Relaxed structures from a DFT study of B on Si's site at the perfect 60° dislocation in Si (Fd-3m)

They can include metastable forms and reference structures, such as a clean host or a free molecule. Learned potentials proposed many of the starting structures, and made any amorphous part.

The defect in the dipole's cell (BSi575, charge +1), relaxed in r2SCAN:
576
Lattice="18.2425 -18.9558 -1.0481 21.6862 18.9558 0.6063 0 0 15.3992" pbc="T T T"
Si 23.86 -0.36 -0.18
Si 25.994 0.519 -0.195
Si 17.629 -2.756 -0.063
Si 19.81 -16.202 0.008
Si 22.097 -15.402 0.022
Si 20.053 -6.712 0.049
Si 22.267 -5.91 0.048
Si 15.476 -3.592 0.004
Si 22.121 -3.539 -0.034
Si 24.333 -2.707 -0.015
Si 15.456 -15.433 0.058
Si 15.626 -13.081 0.133
Si 22.267 -13.033 0.071
Si 24.543 -12.269 0.112
Si 17.834 -12.249 0.086
Si 17.887 -9.887 0.105
Si 24.591 -9.873 0.109
Si 20.1 -9.079 0.081
Si 13.496 -6.83 0.144
Si 26.843 -6.646 0.123
Si 15.64 -5.946 0.083
Si 29.094 -3.301 0.14
Si 11.297 -3.173 0.142
Si 13.534 -9.147 0.171
Si 26.848 -9.072 0.169
Si 29.095 -5.755 0.187
Si 11.335 -9.882 0.342
Si 31.53 -2.629 0.349
Si 10.892 -0.924 0.33
Si 32.2 -0.312 0.443
Si 9.126 -6.142 0.479
Si 38.786 -0.425 0.511
Si 34.479 0.397 0.515
Si 6.913 -6.789 0.607
Si 9.144 -3.857 0.591
Si 34.918 2.733 0.72
Si 4.993 -2.746 0.759
Si 30.741 3.841 0.878
Si 33.014 6.771 0.874
Si 5.432 -0.409 0.97
Si 7.706 0.313 1.039
Si 1.137 0.409 0.973
Si 30.801 6.123 0.995
Si 29.014 0.967 1.138
Si 8.396 2.623 1.134
Si 28.524 3.233 1.122
Si 28.594 9.862 1.139
Si 10.843 3.293 1.344
Si 10.841 5.746 1.298
Si 26.47 6.768 1.29
Si 13.087 9.061 1.317
Si 26.409 9.093 1.295
Si 24.52 3.582 1.444
Si 17.682 5.914 1.439
Si 24.31 5.931 1.41
Si 13.095 6.636 1.363
Si 19.895 6.708 1.438
Si 19.84 9.072 1.406
Si 15.344 9.862 1.377
Si 22.052 9.874 1.38
Si 22.098 12.235 1.398
Si 15.389 12.257 1.373
Si 17.664 13.02 1.414
Si 24.306 13.062 1.352
Si 24.461 15.415 1.423
Si 15.631 2.729 1.499
Si 22.355 2.754 1.535
Si 17.843 3.548 1.52
Si 17.829 15.389 1.462
Si 20.115 16.186 1.475
Si 13.978 -0.451 1.674
Si 20.549 -0.405 1.727
Si 27.187 -0.28 1.747
Si 16.119 0.392 1.664
Si 22.729 0.411 1.734
Si 18.74 -15.401 1.943
Si 18.759 -3.561 1.878
Si 25.551 -3.487 1.942
Si 14.376 -2.801 1.922
Si 20.947 -2.753 1.868
Si 16.5 -16.238 1.965
Si 18.92 -13.039 2.002
Si 21.161 -12.236 1.996
Si 21.217 -9.867 2.006
Si 16.791 -9.094 2.034
Si 23.456 -9.076 2.023
Si 16.737 -6.739 2.009
Si 23.422 -6.694 1.985
Si 18.923 -5.923 1.965
Si 25.656 -5.875 2.023
Si 12.362 -3.902 2.047
Si 27.791 -2.594 2
Si 14.564 -12.26 2.063
Si 14.606 -9.922 2.094
Si 27.973 -9.92 2.113
Si 30.228 -6.619 2.137
Si 12.433 -6.185 2.121
Si 32.517 -5.879 2.245
Si 10.232 -9.161 2.304
Si 32.634 -3.491 2.281
Si 34.981 -2.761 2.346
Si 31.13 0.728 2.26
Si 10.228 -6.862 2.367
Si 35.487 -0.428 2.434
Si 8.127 -2.949 2.549
Si 37.756 0.379 2.453
Si 5.866 -5.966 2.553
Si 5.941 -3.64 2.653
Si 33.917 3.62 2.654
Si 10.846 -0.891 2.776
Si 31.706 2.948 2.752
Si 34.043 5.946 2.773
Si 2.184 -0.399 2.899
Si 4.472 0.406 2.937
Si 8.567 -0.666 2.959
Si 4.944 2.744 2.996
Si 29.708 6.823 2.97
Si 29.694 9.125 3.039
Si 7.293 3.467 3.061
Si 7.416 5.859 3.094
Si 27.542 6.034 3.237
Si 9.707 6.601 3.2
Si 11.962 9.903 3.223
Si 25.322 9.909 3.216
Si 12.153 2.629 3.324
Si 27.669 3.712 3.275
Si 14.288 5.879 3.31
Si 16.525 6.692 3.35
Si 23.199 6.725 3.324
Si 16.483 9.072 3.312
Si 23.141 9.078 3.3
Si 18.723 9.858 3.329
Si 18.773 12.228 3.337
Si 25.351 12.241 3.258
Si 21.015 13.027 3.333
Si 25.57 2.805 3.418
Si 14.403 3.497 3.388
Si 21.208 3.558 3.443
Si 21.014 5.915 3.371
Si 21.19 15.389 3.391
Si 23.434 16.217 3.374
Si 12.692 0.31 3.503
Si 19.015 2.752 3.463
Si 17.227 -0.417 3.63
Si 19.394 0.403 3.623
Si 23.93 -0.385 3.683
Si 26.097 0.493 3.678
Si 15.487 -3.596 3.848
Si 22.113 -3.549 3.814
Si 17.637 -2.761 3.792
Si 24.33 -2.734 3.837
Si 19.805 -16.199 3.861
Si 15.439 -15.433 3.893
Si 22.091 -15.395 3.871
Si 22.264 -13.028 3.92
Si 17.83 -12.252 3.933
Si 20.097 -9.083 3.928
Si 20.05 -6.716 3.895
Si 15.64 -5.952 3.939
Si 22.264 -5.918 3.896
Si 11.22 -2.991 3.855
Si 15.618 -13.078 3.971
Si 24.54 -12.265 3.959
Si 17.884 -9.89 3.953
Si 24.59 -9.872 3.957
Si 26.847 -9.073 4.017
Si 13.511 -6.869 4.048
Si 26.838 -6.648 3.97
Si 29.089 -5.761 4.032
Si 29.079 -3.311 3.98
Si 13.539 -9.18 4.051
Si 11.333 -9.904 4.199
Si 31.499 -2.637 4.187
Si 32.036 -0.296 4.196
Si 9.137 -6.093 4.318
Si 34.382 0.408 4.32
Si 6.924 -6.759 4.449
Si 9.137 -3.796 4.417
Si 38.796 -0.43 4.366
Si 34.892 2.735 4.549
Si 5.017 -2.748 4.624
Si 33.004 6.745 4.734
Si 1.125 0.413 4.818
Si 30.786 3.788 4.768
Si 5.532 -0.422 4.859
Si 30.789 6.083 4.866
Si 7.877 0.292 4.976
Si 8.43 2.629 4.995
Si 28.6 9.889 4.985
Si 26.433 6.847 5.132
Si 26.397 9.157 5.133
Si 10.859 3.301 5.203
Si 10.847 5.751 5.153
Si 24.3 5.94 5.25
Si 13.1 6.638 5.215
Si 13.089 9.062 5.168
Si 15.346 9.861 5.229
Si 22.053 9.876 5.231
Si 15.392 12.255 5.225
Si 24.314 13.053 5.207
Si 15.623 2.729 5.345
Si 28.698 2.979 5.288
Si 24.467 3.587 5.334
Si 17.678 5.909 5.29
Si 19.893 6.704 5.291
Si 19.84 9.071 5.257
Si 22.1 12.237 5.25
Si 17.666 13.016 5.265
Si 17.832 15.383 5.313
Si 24.477 15.41 5.283
Si 20.115 16.183 5.324
Si 22.315 2.753 5.393
Si 17.844 3.542 5.368
Si 13.846 -0.496 5.497
Si 16.016 0.38 5.499
Si 20.554 -0.41 5.559
Si 22.72 0.409 5.552
Si 18.761 -3.567 5.731
Si 20.947 -2.758 5.718
Si 27.241 -0.321 5.674
Si 16.477 -16.233 5.81
Si 18.727 -15.404 5.793
Si 21.156 -12.241 5.847
Si 23.415 -6.703 5.836
Si 18.93 -5.927 5.816
Si 12.29 -3.733 5.81
Si 25.541 -3.507 5.796
Si 14.379 -2.805 5.76
Si 18.914 -13.043 5.852
Si 14.582 -12.275 5.92
Si 21.212 -9.871 5.856
Si 16.797 -9.094 5.885
Si 23.452 -9.084 5.873
Si 16.745 -6.738 5.86
Si 12.386 -6.058 5.937
Si 25.651 -5.89 5.876
Si 27.789 -2.638 5.859
Si 14.624 -9.948 5.955
Si 27.973 -9.915 5.962
Si 30.227 -6.613 5.985
Si 10.237 -9.143 6.145
Si 32.516 -5.869 6.09
Si 32.634 -3.476 6.122
Si 10.22 -6.841 6.207
Si 34.98 -2.755 6.188
Si 35.445 -0.415 6.245
Si 31.356 0.65 6.222
Si 37.734 0.383 6.283
Si 5.884 -5.959 6.41
Si 8.188 -2.947 6.424
Si 29.08 0.889 6.398
Si 5.985 -3.629 6.518
Si 33.976 3.624 6.526
Si 31.79 2.932 6.639
Si 34.061 5.949 6.631
Si 2.166 -0.4 6.729
Si 4.434 0.416 6.747
Si 4.944 2.749 6.836
Si 29.704 6.847 6.82
Si 8.768 -0.721 6.917
Si 7.293 3.482 6.9
Si 7.415 5.868 6.939
Si 29.698 9.146 6.882
Si 9.706 6.607 7.048
Si 27.584 3.88 7.133
Si 27.5 6.162 7.067
Si 11.963 9.908 7.072
Si 25.331 9.906 7.09
Si 25.365 12.242 7.12
Si 12.158 2.598 7.184
Si 14.403 3.487 7.242
Si 14.286 5.871 7.162
Si 21.02 5.914 7.223
Si 16.522 6.687 7.202
Si 23.206 6.728 7.178
Si 16.482 9.068 7.163
Si 23.145 9.082 7.152
Si 18.722 9.855 7.18
Si 18.772 12.224 7.188
Si 21.012 13.024 7.183
Si 21.183 15.385 7.239
Si 23.423 16.215 7.217
Si 19.007 2.749 7.319
Si 25.565 2.787 7.267
Si 21.197 3.554 7.31
Si 17.224 -0.414 7.447
Si 12.756 0.284 7.427
Si 23.821 -0.403 7.52
Si 19.403 0.401 7.457
Si 25.962 0.437 7.508
Si 17.628 -2.757 7.637
Si 19.809 -16.203 7.706
Si 22.096 -15.403 7.72
Si 20.046 -6.72 7.749
Si 22.26 -5.925 7.748
Si 15.476 -3.593 7.704
Si 22.106 -3.558 7.665
Si 24.316 -2.74 7.686
Si 15.448 -15.435 7.765
Si 15.622 -13.083 7.834
Si 22.267 -13.033 7.77
Si 17.831 -12.252 7.786
Si 24.542 -12.27 7.811
Si 17.884 -9.891 7.805
Si 24.591 -9.874 7.808
Si 20.096 -9.085 7.781
Si 13.497 -6.83 7.844
Si 26.842 -6.648 7.822
Si 15.64 -5.947 7.783
Si 29.093 -3.305 7.84
Si 11.298 -3.171 7.841
Si 13.535 -9.149 7.872
Si 26.848 -9.074 7.868
Si 29.095 -5.758 7.887
Si 11.335 -9.882 8.044
Si 10.892 -0.922 8.03
Si 31.533 -2.634 8.05
Si 32.215 -0.323 8.147
Si 9.128 -6.138 8.181
Si 38.786 -0.425 8.209
Si 34.488 0.395 8.215
Si 6.914 -6.785 8.309
Si 9.145 -3.853 8.292
Si 34.908 2.733 8.434
Si 4.993 -2.747 8.459
Si 30.778 3.837 8.6
Si 33.013 6.768 8.578
Si 5.432 -0.41 8.669
Si 7.706 0.313 8.739
Si 1.137 0.408 8.671
Si 30.798 6.122 8.712
Si 29.035 0.915 8.847
Si 8.396 2.623 8.833
Si 28.597 9.866 8.844
Si 10.844 3.294 9.043
Si 10.841 5.747 8.998
Si 26.445 6.811 9.045
Si 13.087 9.061 9.016
Si 26.4 9.128 9.015
Si 28.626 3.158 9.075
Si 17.683 5.913 9.14
Si 24.299 5.933 9.106
Si 13.096 6.636 9.063
Si 19.896 6.707 9.141
Si 19.841 9.072 9.107
Si 15.344 9.862 9.076
Si 22.053 9.876 9.082
Si 22.099 12.236 9.099
Si 15.389 12.258 9.072
Si 17.664 13.02 9.113
Si 24.309 13.055 9.058
Si 24.463 15.41 9.125
Si 15.634 2.73 9.202
Si 17.849 3.548 9.226
Si 24.48 3.582 9.19
Si 17.829 15.39 9.161
Si 20.115 16.186 9.174
Si 22.325 2.747 9.255
Si 13.979 -0.45 9.375
Si 20.543 -0.41 9.429
Si 16.12 0.392 9.365
Si 22.723 0.404 9.439
Si 27.179 -0.297 9.457
Si 18.742 -15.402 9.641
Si 18.756 -3.564 9.579
Si 25.544 -3.497 9.644
Si 14.377 -2.801 9.623
Si 20.943 -2.758 9.569
Si 16.503 -16.239 9.665
Si 18.921 -13.04 9.701
Si 21.161 -12.238 9.695
Si 21.216 -9.869 9.705
Si 16.789 -9.097 9.735
Si 23.455 -9.079 9.723
Si 16.735 -6.742 9.71
Si 23.419 -6.699 9.685
Si 18.921 -5.926 9.666
Si 25.654 -5.883 9.724
Si 12.362 -3.902 9.747
Si 27.786 -2.608 9.701
Si 14.562 -12.264 9.765
Si 14.603 -9.926 9.796
Si 27.972 -9.92 9.813
Si 30.228 -6.62 9.837
Si 12.434 -6.184 9.821
Si 32.518 -5.881 9.945
Si 10.233 -9.161 10.006
Si 32.636 -3.494 9.983
Si 34.983 -2.763 10.046
Si 31.151 0.708 9.97
Si 10.229 -6.861 10.068
Si 35.49 -0.43 10.137
Si 37.759 0.378 10.153
Si 5.866 -5.966 10.256
Si 8.127 -2.949 10.251
Si 5.941 -3.639 10.354
Si 33.903 3.612 10.378
Si 10.846 -0.891 10.476
Si 31.688 2.937 10.5
Si 34.04 5.94 10.478
Si 2.184 -0.399 10.598
Si 4.471 0.406 10.636
Si 8.567 -0.666 10.66
Si 4.945 2.744 10.694
Si 29.709 6.825 10.687
Si 29.695 9.126 10.743
Si 7.294 3.467 10.76
Si 7.416 5.859 10.794
Si 9.707 6.6 10.899
Si 11.962 9.903 10.923
Si 25.323 9.907 10.949
Si 12.152 2.628 11.024
Si 14.288 5.879 11.01
Si 27.541 6.04 10.963
Si 23.202 6.727 11.031
Si 16.483 9.072 11.012
Si 23.141 9.079 11.002
Si 18.723 9.858 11.03
Si 18.773 12.228 11.037
Si 25.352 12.24 10.971
Si 21.015 13.027 11.033
Si 25.575 2.805 11.141
Si 14.402 3.496 11.088
Si 27.675 3.723 11.143
Si 21.017 5.915 11.074
Si 16.524 6.692 11.05
Si 21.19 15.389 11.091
Si 23.434 16.217 11.074
Si 12.692 0.31 11.203
Si 19.017 2.752 11.175
Si 21.211 3.557 11.17
Si 17.227 -0.417 11.332
Si 19.395 0.403 11.328
Si 23.933 -0.385 11.386
Si 26.102 0.493 11.39
Si 15.486 -3.597 11.549
Si 22.113 -3.549 11.515
Si 17.637 -2.761 11.494
Si 24.33 -2.734 11.539
Si 19.809 -16.198 11.559
Si 15.447 -15.433 11.594
Si 22.093 -15.395 11.57
Si 22.265 -13.028 11.62
Si 17.832 -12.252 11.633
Si 20.098 -9.083 11.628
Si 20.05 -6.716 11.596
Si 15.639 -5.953 11.639
Si 22.265 -5.918 11.597
Si 11.22 -2.992 11.555
Si 15.62 -13.078 11.67
Si 24.54 -12.265 11.659
Si 17.885 -9.889 11.653
Si 24.59 -9.872 11.657
Si 26.847 -9.074 11.717
Si 13.508 -6.871 11.749
Si 26.838 -6.648 11.672
Si 29.09 -5.762 11.732
Si 29.08 -3.312 11.683
Si 13.535 -9.182 11.752
Si 11.328 -9.909 11.901
Si 31.501 -2.641 11.889
Si 32.046 -0.304 11.911
Si 9.136 -6.095 12.019
Si 34.389 0.405 12.025
Si 9.137 -3.797 12.117
Si 38.797 -0.43 12.067
Si 6.923 -6.761 12.151
Si 5.017 -2.747 12.324
Si 34.904 2.731 12.256
Si 33 6.74 12.434
Si 1.125 0.414 12.518
Si 30.694 3.782 12.506
Si 5.532 -0.421 12.559
Si 30.786 6.074 12.584
Si 7.876 0.293 12.676
Si 8.429 2.629 12.694
Si 28.599 9.887 12.69
Si 10.858 3.301 12.902
Si 10.847 5.751 12.852
Si 24.312 5.938 12.948
Si 13.099 6.638 12.914
Si 26.466 6.803 12.897
Si 13.088 9.062 12.868
Si 26.409 9.122 12.856
Si 15.345 9.861 12.928
Si 22.053 9.874 12.933
Si 15.391 12.254 12.926
Si 24.312 13.058 12.913
Si 15.619 2.727 13.046
Si 17.678 5.909 12.99
Si 19.894 6.705 12.993
Si 19.839 9.071 12.957
Si 22.1 12.236 12.951
Si 17.666 13.015 12.964
Si 17.832 15.382 13.013
Si 24.476 15.415 12.985
Si 20.115 16.183 13.024
Si 22.353 2.76 13.112
Si 17.839 3.541 13.072
Si 24.515 3.593 13.079
Si 13.844 -0.499 13.197
Si 16.014 0.378 13.2
Si 20.562 -0.405 13.261
Si 22.73 0.416 13.258
Si 28.582 3.095 13.261
Si 18.764 -3.563 13.432
Si 20.951 -2.753 13.419
Si 27.252 -0.309 13.383
Si 16.487 -16.234 13.509
Si 18.734 -15.404 13.492
Si 21.158 -12.239 13.547
Si 23.418 -6.699 13.537
Si 18.932 -5.923 13.516
Si 12.285 -3.741 13.51
Si 25.547 -3.499 13.498
Si 14.374 -2.81 13.46
Si 18.916 -13.042 13.551
Si 14.586 -12.271 13.618
Si 21.214 -9.869 13.556
Si 16.799 -9.091 13.585
Si 23.454 -9.081 13.574
Si 16.747 -6.736 13.56
Si 12.378 -6.068 13.636
Si 25.653 -5.884 13.577
Si 27.793 -2.629 13.559
Si 14.625 -9.945 13.654
Si 27.973 -9.915 13.662
Si 30.227 -6.613 13.686
Si 10.217 -9.165 13.845
Si 32.516 -5.87 13.791
Si 32.634 -3.478 13.825
Si 10.211 -6.859 13.906
Si 34.98 -2.757 13.888
Si 35.447 -0.418 13.95
Si 31.348 0.67 13.918
Si 37.736 0.382 13.985
Si 5.883 -5.958 14.11
Si 8.188 -2.947 14.123
Si 29.074 0.917 14.109
Si 5.985 -3.629 14.217
Si 33.978 3.63 14.217
Si 31.79 2.948 14.335
Si 34.066 5.953 14.329
Si 2.165 -0.396 14.43
Si 4.434 0.417 14.447
Si 4.944 2.749 14.536
Si 29.646 6.804 14.519
Si 8.767 -0.722 14.617
Si 7.293 3.482 14.601
Si 7.415 5.869 14.639
Si 29.676 9.109 14.583
Si 9.706 6.607 14.748
B 27.577 3.885 14.849
Si 27.511 5.879 14.777
Si 11.963 9.908 14.772
Si 25.333 9.903 14.791
Si 25.366 12.241 14.819
Si 12.155 2.597 14.883
Si 14.399 3.486 14.941
Si 14.285 5.871 14.862
Si 21.025 5.915 14.922
Si 16.52 6.687 14.901
Si 23.214 6.724 14.879
Si 16.481 9.068 14.862
Si 23.147 9.078 14.851
Si 18.72 9.856 14.88
Si 18.771 12.225 14.888
Si 21.01 13.024 14.883
Si 21.183 15.386 14.94
Si 23.42 16.22 14.916
Si 19.01 2.75 15.017
Si 25.805 2.922 14.965
Si 21.2 3.554 15.009
Si 17.225 -0.413 15.147
Si 12.754 0.283 15.126
Si 19.405 0.402 15.156
